Relaxed structures: I4/mmm ZrH2(101) on I41/amd YSi2(001)

5 cells of ZrH2(101) on 3 of YSi2(001), with [10-1] along [1-10]; the film is strained by −1.3% and −4.4% in the plane and +2.8% along its normal. The learned potential PET-MAD placed the film on the substrate, for up to three pairs of terminations. DFT then relaxed up to 6 Å on each side of the interface, with the rest of the substrate held and the rest of the film rigid, and the same atoms of each slab alone.

The strained slab of I4/mmm ZrH2(101) alone (40 H and 20 Zr atoms), relaxed in r2SCAN+rVV10:
60
Lattice="3.9527 3.9527 0 -7.9054 3.9527 0 0 0 24" pbc="T T F"
H -1.835 2.759 6.752
H 1.327 3.549 6.752
H -7.369 4.34 6.752
H -4.206 5.13 6.752
H -1.044 5.921 6.751
Zr -0.007 2.216 7.666
Zr -5.541 3.797 7.666
Zr -2.379 4.588 7.666
Zr 0.784 5.378 7.666
Zr -4.75 6.959 7.666
H -1.357 0.864 8.407
H -3.729 3.236 8.407
H -0.567 4.026 8.407
H -6.101 5.607 8.407
H -2.938 6.398 8.407
H -0.087 2.116 9.716
H -5.621 3.697 9.716
H -2.458 4.487 9.715
H 0.704 5.278 9.716
H -4.83 6.859 9.716
Zr -1.441 0.757 10.545
Zr -3.813 3.129 10.545
Zr -0.651 3.92 10.545
Zr -6.184 5.501 10.545
Zr -3.022 6.291 10.545
H -2.005 2.564 11.322
H 1.158 3.354 11.322
H -7.538 4.145 11.322
H -4.376 4.936 11.322
H -1.214 5.726 11.322
H -3.922 2.994 12.669
H -0.76 3.785 12.669
H 2.403 4.575 12.669
H -6.293 5.366 12.669
H -3.131 6.156 12.669
Zr -2.114 2.432 13.416
Zr 1.048 3.222 13.416
Zr -7.648 4.013 13.416
Zr -4.486 4.803 13.416
Zr -1.323 5.594 13.416
H -0.313 1.859 14.237
H -5.847 3.44 14.237
H -2.685 4.23 14.237
H 0.477 5.021 14.237
H -5.057 6.602 14.237
H -2.268 2.271 15.557
H 0.895 3.061 15.557
H -4.639 4.642 15.557
H -1.477 5.433 15.557
H -3.849 7.804 15.557
Zr -0.46 1.705 16.291
Zr -5.994 3.287 16.291
Zr -2.832 4.077 16.291
Zr 0.331 4.867 16.291
Zr -5.203 6.449 16.291
H -4.17 2.741 17.204
H -1.008 3.531 17.204
H 2.154 4.322 17.204
H -6.542 5.113 17.204
H -3.38 5.903 17.204
